Relaxed structures from a DFT study of the aqueous cleavage of the Si-O bond of Si(OH)3-OSi(OH)3 (a cluster model of SiO2) by water (helped by NH4⁺); 3 further explicit waters

They can include metastable forms and fragments. Learned potentials proposed many of the starting structures.

The reactants' complex (18 H, 1 N, 11 O and 2 Si atoms, charge +1, singlet), relaxed in B3LYP-D4 in a continuum of water:
32
pbc="F F F"
O -0.248 -1.946 2.333
Si 0.823 -1.528 1.177
O 1.261 0.029 1.429
O 2.087 -2.561 1.225
O 0.203 -1.697 -0.32
Si -1.062 -1.412 -1.313
O -2.047 -2.717 -1.39
O -1.974 -0.18 -0.743
O -0.512 -1.039 -2.792
O -0.642 1.78 2.402
N -0.691 2.37 -0.402
O 1.991 1.461 -0.71
O 2.025 -0.088 -2.974
O -2.375 -0.253 1.922
H -1.093 -1.433 2.337
H 1.614 0.548 0.655
H 2.67 -2.556 1.998
H -1.684 -3.564 -1.688
H -2.256 -0.217 0.21
H 0.408 -0.686 -2.887
H -0.771 2.451 0.629
H -0.468 2.231 3.241
H -1.024 3.223 -0.861
H 0.132 1.194 2.231
H 0.309 2.193 -0.633
H -1.252 1.549 -0.699
H 2.779 2.023 -0.66
H 2.085 0.925 -1.534
H 2.202 0.408 -3.79
H 2.68 -0.805 -2.967
H -1.925 0.574 2.227
H -3.244 -0.277 2.352

The products' complex (18 H, 1 N, 11 O and 2 Si atoms, charge +1, singlet), relaxed in B3LYP-D4 in a continuum of water:
32
pbc="F F F"
O -2.418 -0.63 -2.075
Si -0.969 -1.259 -2.45
O -1.081 -2.044 -3.876
O -0.442 -2.383 -1.363
O 0.214 -0.132 -2.47
Si 2.22 -0.528 0.42
O 3.529 -0.881 1.332
O 2.603 -0.599 -1.163
O 1.001 -1.57 0.776
O -2.343 1.156 -0.059
N -1.178 -0.235 2.133
O 1.79 1.011 0.778
O 0.759 1.627 3.204
O 0.012 2.103 -1.013
H -2.481 0.02 -1.325
H -1.489 -1.594 -4.631
H -0.949 -3.2 -1.237
H 3.848 -1.795 1.361
H 1.852 -0.472 -1.789
H 0.483 -1.946 0.02
H -1.568 1.686 -0.369
H -3.073 1.782 0.062
H -1.824 -0.763 2.727
H -1.702 0.263 1.38
H -0.483 -0.872 1.698
H -0.653 0.458 2.698
H 0.703 1.863 -0.35
H 1.473 1.244 1.689
H 1.293 1.389 3.979
H 0.55 2.569 3.318
H 0.249 2.976 -1.362
H 0.074 0.756 -2.041

An intermediate (18 H, 1 N, 11 O and 2 Si atoms, charge +1, singlet), relaxed in B3LYP-D4 in a continuum of water:
32
pbc="F F F"
O -1.312 0.029 -2.583
Si -1.417 0.196 -0.973
O -0.968 1.725 -0.577
O -2.946 -0.118 -0.452
O -0.489 -0.878 -0.198
Si 0.857 -1.209 0.684
O 1.313 -0.055 1.8
O 1.344 -2.786 0.824
O 1.962 -0.734 -0.573
O -0.772 1.864 2.112
N 1.787 2.004 -1.315
O 1.108 -0.955 -3.188
O -0.382 -1.771 2.175
O -2.597 -0.284 2.331
H -0.437 -0.309 -2.925
H -0.93 1.909 0.404
H -3.678 0.43 -0.775
H 2.035 0.515 1.494
H 1.996 -3.074 0.169
H 2.897 -0.948 -0.431
H -1.507 1.272 2.377
H 0.014 1.281 2.162
H 0.778 2.149 -1.106
H 1.966 2.172 -2.31
H 2.357 2.646 -0.753
H 2.014 1.013 -1.072
H 1.666 -0.377 -3.731
H 1.51 -0.931 -2.286
H -0.659 -2.698 2.094
H -1.224 -1.237 2.273
H -2.973 -0.278 1.424
H -3.313 -0.56 2.924

An intermediate (18 H, 1 N, 11 O and 2 Si atoms, charge +1, singlet), relaxed in B3LYP-D4 in a continuum of water:
32
pbc="F F F"
O -0.067 0.333 -3.117
Si 0.454 -0.445 -1.767
O 2.058 -0.274 -1.519
O 0.2 -2.064 -1.923
O -0.384 0.199 -0.553
Si -0.201 1.278 0.721
O 1.438 0.567 1.036
O 0.572 2.761 0.528
O -0.698 0.777 2.258
O -1.8 1.932 0.321
N -2.314 1.993 -2.351
O -0.212 -1.57 3.526
O 1.348 -3.553 0.101
O 1.782 -1.748 1.903
H 0.195 0.03 -3.999
H 2.23 0.087 -0.62
H -0.659 -2.385 -2.238
H 2.011 1.143 1.563
H -0.018 3.486 0.28
H -1.628 0.985 2.435
H -2.09 2.696 0.838
H 1.041 -1.822 2.598
H -3.214 1.549 -2.561
H -2.156 2.012 -1.299
H -1.552 1.452 -2.798
H -2.323 2.949 -2.723
H -0.427 -0.68 3.143
H 0.036 -1.405 4.449
H 0.938 -3.113 -0.68
H 2.173 -3.943 -0.227
H 1.648 -0.776 1.497
H 1.619 -2.45 1.18

An intermediate (18 H, 1 N, 11 O and 2 Si atoms, charge +1, singlet), relaxed in B3LYP-D4 in a continuum of water:
32
pbc="F F F"
O 2.725 0.204 0.779
Si 1.569 -0.895 0.473
O 1.875 -1.563 -0.993
O 1.538 -2.007 1.647
O 0.099 -0.106 0.383
Si -1.742 -0.788 -0.247
O -3.26 -1.27 -0.832
O -0.856 -2.165 -0.534
O -1.591 0.504 -1.291
O 0.01 2.445 1.036
N 0.888 0.907 -2.584
O 2.223 2.487 -0.623
O -0.547 -1.656 3.273
O -2.136 -0.478 1.348
H 2.718 1.043 0.254
H 1.147 -2.136 -1.296
H 0.793 -1.941 2.31
H -3.666 -2.048 -0.422
H -1.347 -2.88 -0.966
H -2.366 0.63 -1.861
H 0.109 2.649 1.98
H -0.827 2.858 0.77
H -0.07 0.804 -2.181
H 0.834 1.211 -3.561
H 1.369 -0.001 -2.527
H 1.421 1.601 -2.018
H 2.799 3.262 -0.704
H 1.478 2.747 -0.038
H -1.182 -1.239 2.643
H -0.975 -2.477 3.56
H 0.054 0.852 0.682
H -3.084 -0.554 1.537
